Relaxed surfaces of MnAs2O6 (P63/mcm)

Miller indices refer to the conventional cell with roughly a = 4.8 Å, c = 9.7 Å. A slab's termination, or an adsorbate's site, needn't be the most stable one. Unless it was free, the lattice is the bulk crystal's, which may come from another functional.

A (0001) slab (8 As, 4 Mn and 24 O atoms), relaxed in r2SCAN:
36
Lattice="4.7849 0 0 0 8.2876 0 0 0 23.9211" pbc="T T F"
Mn 4.784 0 7.799
O 2.936 0 8.443
O 0.919 1.585 8.48
O 3.305 2.563 8.518
O 3.305 5.724 8.518
O 0.919 6.703 8.48
O 0.599 4.144 8.555
As 2.41 1.423 9.55
As 4.765 2.803 9.53
As 4.765 5.484 9.53
As 2.41 6.864 9.55
O 1.739 0 10.494
O 3.936 1.473 10.551
O 1.503 2.614 10.569
O 4.116 4.144 10.615
O 1.503 5.674 10.569
O 3.936 6.815 10.551
Mn 4.777 0 11.971
Mn 2.384 4.144 11.951
O 1.723 0 13.306
O 3.896 1.53 13.352
O 1.544 2.671 13.37
O 4.131 4.144 13.427
O 1.544 5.616 13.37
O 3.896 6.757 13.352
As 2.372 1.341 14.391
As 0.018 2.72 14.371
As 0.018 5.567 14.371
As 2.372 6.947 14.391
O 2.992 0 15.366
O 0.912 1.58 15.403
O 3.312 2.559 15.441
O 3.312 5.729 15.441
O 0.912 6.707 15.403
O 0.544 4.144 15.478
Mn 2.391 4.144 16.122

A (0001) slab with H added as an adsorbate (16 As, 1 H, 8 Mn and 48 O atoms, net moment 1 μB), relaxed in r2SCAN with the first 38 atoms held:
73
Lattice="4.7849 8.2876 0 -4.7849 8.2876 0 0 0 23.9211" pbc="T T F"
Mn -0.001 8.288 6.549
Mn 4.784 8.288 6.549
O -3.866 6.703 7.23
O 0.919 6.703 7.23
O -1.849 8.288 7.193
O 2.936 8.288 7.193
O -3.866 9.873 7.23
O 0.919 9.873 7.23
O -1.48 2.563 7.268
O 0.599 4.144 7.305
O -1.48 5.724 7.268
O 3.305 5.724 7.268
O -1.48 10.851 7.268
O 0.599 12.431 7.305
As -0.02 2.803 8.28
As -0.02 5.484 8.28
As -2.375 6.864 8.3
As 2.41 6.864 8.3
As -2.375 9.711 8.3
As 2.41 9.711 8.3
As -0.02 11.091 8.28
As -0.02 13.772 8.28
O -3.046 8.288 9.244
O 1.739 8.288 9.244
O -0.848 1.473 9.301
O 1.503 2.614 9.319
O 1.503 5.674 9.319
O -0.848 6.815 9.301
O -0.848 9.76 9.301
O 1.503 10.901 9.319
O 1.503 13.962 9.319
O -0.848 15.103 9.301
O -0.669 4.144 9.365
O -0.669 12.431 9.365
Mn 2.384 4.144 10.701
Mn -0.008 8.288 10.721
Mn 4.777 8.288 10.721
Mn 2.384 12.431 10.701
O -3.054 8.259 12.026
O -0.886 1.536 12.109
O 1.535 5.641 12.086
O -0.888 6.757 12.113
O 3.905 6.764 12.103
O 1.721 8.291 12.067
O -0.911 9.85 12.137
O 1.549 10.939 12.093
O -3.233 10.951 12.114
O 1.534 13.899 12.126
O -0.655 4.142 12.162
O -0.668 12.419 12.188
As 0.018 2.744 13.139
As 0.039 5.548 13.118
As -2.402 6.915 13.148
As 2.377 6.928 13.145
As -2.473 9.597 13.078
As 2.387 9.617 13.145
As 0.062 11.043 13.086
As 0.003 13.86 13.147
O 0.892 1.545 14.122
O -1.803 8.311 14.099
O 2.985 8.282 14.128
O 0.892 9.881 14.145
O -1.488 2.576 14.192
O 0.604 4.142 14.187
O -1.466 5.718 14.197
O -3.867 6.716 14.162
O 0.916 6.697 14.156
O 0.591 12.431 14.203
O -1.5 13.974 14.163
O -1.497 10.895 14.314
Mn -2.375 4.154 14.969
H -1.187 10.297 15.02
Mn 2.257 4.408 15.442

A (0001) slab (16 As, 8 Mn and 48 O atoms), relaxed in r2SCAN with the first 38 atoms held:
72
Lattice="4.7849 8.2876 0 -4.7849 8.2876 0 0 0 23.9211" pbc="T T F"
Mn -0.001 8.288 6.549
Mn 4.784 8.288 6.549
O -3.866 6.703 7.23
O 0.919 6.703 7.23
O -1.849 8.288 7.193
O 2.936 8.288 7.193
O -3.866 9.873 7.23
O 0.919 9.873 7.23
O -1.48 2.563 7.268
O 0.599 4.144 7.305
O -1.48 5.724 7.268
O 3.305 5.724 7.268
O -1.48 10.851 7.268
O 0.599 12.431 7.305
As -0.02 2.803 8.28
As -0.02 5.484 8.28
As -2.375 6.864 8.3
As 2.41 6.864 8.3
As -2.375 9.711 8.3
As 2.41 9.711 8.3
As -0.02 11.091 8.28
As -0.02 13.772 8.28
O -3.046 8.288 9.244
O 1.739 8.288 9.244
O -0.848 1.473 9.301
O 1.503 2.614 9.319
O 1.503 5.674 9.319
O -0.848 6.815 9.301
O -0.848 9.76 9.301
O 1.503 10.901 9.319
O 1.503 13.962 9.319
O -0.848 15.103 9.301
O -0.669 4.144 9.365
O -0.669 12.431 9.365
Mn 2.384 4.144 10.701
Mn -0.008 8.288 10.721
Mn 4.777 8.288 10.721
Mn 2.384 12.431 10.701
O 1.535 2.681 12.121
O -3.244 5.627 12.123
O 1.54 5.625 12.123
O -0.892 6.769 12.106
O 3.892 6.769 12.106
O -3.067 8.298 12.059
O 1.716 8.296 12.059
O -0.897 9.831 12.103
O 3.888 9.827 12.104
O 1.537 10.968 12.123
O -0.661 4.155 12.18
O -0.658 12.444 12.179
As 0.009 2.729 13.123
As 0.013 5.577 13.124
As -2.416 6.96 13.144
As 2.368 6.957 13.145
As -2.419 9.641 13.143
As 2.363 9.639 13.143
As 0.009 11.02 13.125
As 0.015 13.866 13.124
O -1.798 8.301 14.118
O 2.983 8.3 14.12
O 0.905 1.589 14.154
O -1.482 2.57 14.193
O 0.536 4.151 14.232
O -1.477 5.742 14.195
O 3.309 5.74 14.196
O -3.876 6.718 14.157
O 0.91 6.714 14.158
O 0.903 9.877 14.155
O -1.485 10.864 14.19
O 0.539 12.441 14.231
Mn -2.397 4.157 14.875
Mn 2.382 4.161 14.884

A (0001) slab (16 As, 8 Mn and 48 O atoms), relaxed in HSE06+D4 with the first 38 atoms held:
72
Lattice="4.7849 8.2876 0 -4.7849 8.2876 0 0 0 23.9211" pbc="T T F"
Mn -0.001 8.288 6.549
Mn 4.784 8.288 6.549
O -3.866 6.703 7.23
O 0.919 6.703 7.23
O -1.849 8.288 7.193
O 2.936 8.288 7.193
O -3.866 9.873 7.23
O 0.919 9.873 7.23
O -1.48 2.563 7.268
O 0.599 4.144 7.305
O -1.48 5.724 7.268
O 3.305 5.724 7.268
O -1.48 10.851 7.268
O 0.599 12.431 7.305
As -0.02 2.803 8.28
As -0.02 5.484 8.28
As -2.375 6.864 8.3
As 2.41 6.864 8.3
As -2.375 9.711 8.3
As 2.41 9.711 8.3
As -0.02 11.091 8.28
As -0.02 13.772 8.28
O -3.046 8.288 9.244
O 1.739 8.288 9.244
O -0.848 1.473 9.301
O 1.503 2.614 9.319
O 1.503 5.674 9.319
O -0.848 6.815 9.301
O -0.848 9.76 9.301
O 1.503 10.901 9.319
O 1.503 13.962 9.319
O -0.848 15.103 9.301
O -0.669 4.144 9.365
O -0.669 12.431 9.365
Mn 2.384 4.144 10.701
Mn -0.008 8.288 10.721
Mn 4.777 8.288 10.721
Mn 2.384 12.431 10.701
O -3.052 8.288 12.044
O 1.733 8.288 12.044
O -3.245 5.627 12.103
O 1.54 5.627 12.103
O -0.894 6.75 12.087
O 3.891 6.75 12.087
O -0.894 9.825 12.087
O 3.891 9.825 12.087
O -3.245 10.948 12.103
O 1.54 10.948 12.103
O -0.641 4.144 12.157
O -0.641 12.431 12.157
As 0.018 2.721 13.092
As 0.018 5.566 13.092
As -2.411 6.946 13.113
As 2.373 6.946 13.113
As -2.411 9.629 13.113
As 2.373 9.629 13.113
As 0.018 11.009 13.092
As 0.018 13.854 13.092
O 0.918 1.59 14.117
O -1.47 2.557 14.148
O -1.47 5.731 14.148
O -3.867 6.697 14.117
O 0.918 6.697 14.117
O -1.799 8.288 14.08
O 2.985 8.288 14.08
O 0.918 9.878 14.117
O -1.47 10.844 14.148
O -1.47 14.019 14.148
O 0.539 4.144 14.184
O 0.539 12.431 14.184
Mn 2.39 4.144 14.83
Mn 2.39 12.431 14.83

A (0001) slab with H added as an adsorbate (16 As, 1 H, 8 Mn and 48 O atoms, net moment 1 μB), relaxed in HSE06+D4 with the first 38 atoms held:
73
Lattice="4.7849 8.2876 0 -4.7849 8.2876 0 0 0 23.9211" pbc="T T F"
Mn -0.001 8.288 6.549
Mn 4.784 8.288 6.549
O -3.866 6.703 7.23
O 0.919 6.703 7.23
O -1.849 8.288 7.193
O 2.936 8.288 7.193
O -3.866 9.873 7.23
O 0.919 9.873 7.23
O -1.48 2.563 7.268
O 0.599 4.144 7.305
O -1.48 5.724 7.268
O 3.305 5.724 7.268
O -1.48 10.851 7.268
O 0.599 12.431 7.305
As -0.02 2.803 8.28
As -0.02 5.484 8.28
As -2.375 6.864 8.3
As 2.41 6.864 8.3
As -2.375 9.711 8.3
As 2.41 9.711 8.3
As -0.02 11.091 8.28
As -0.02 13.772 8.28
O -3.046 8.288 9.244
O 1.739 8.288 9.244
O -0.848 1.473 9.301
O 1.503 2.614 9.319
O 1.503 5.674 9.319
O -0.848 6.815 9.301
O -0.848 9.76 9.301
O 1.503 10.901 9.319
O 1.503 13.962 9.319
O -0.848 15.103 9.301
O -0.669 4.144 9.365
O -0.669 12.431 9.365
Mn 2.384 4.144 10.701
Mn -0.008 8.288 10.721
Mn 4.777 8.288 10.721
Mn 2.384 12.431 10.701
O -3.046 8.261 12.011
O -0.89 1.547 12.092
O -0.644 4.145 12.14
O 1.529 5.656 12.065
O -0.895 6.752 12.094
O 3.899 6.758 12.084
O 1.73 8.294 12.05
O -0.918 9.861 12.123
O -3.239 10.942 12.095
O 1.543 10.931 12.075
O 1.527 13.911 12.106
O -0.656 12.421 12.165
As 0.018 2.748 13.108
As 0.037 5.551 13.086
As -2.404 6.916 13.116
As 2.377 6.93 13.112
As -2.472 9.6 13.052
As 2.388 9.622 13.114
As 0.059 11.046 13.059
As 0 13.861 13.114
O 0.896 1.556 14.084
O -1.485 2.577 14.146
O 0.597 4.147 14.141
O -1.465 5.721 14.149
O 3.286 5.693 14.116
O -3.864 6.707 14.122
O 0.919 6.692 14.116
O -1.81 8.311 14.06
O 2.979 8.284 14.086
O 0.898 9.892 14.107
O 0.583 12.432 14.157
O -1.488 10.884 14.267
Mn -2.378 4.156 14.921
H -1.177 10.293 14.973
Mn 2.241 4.44 15.424
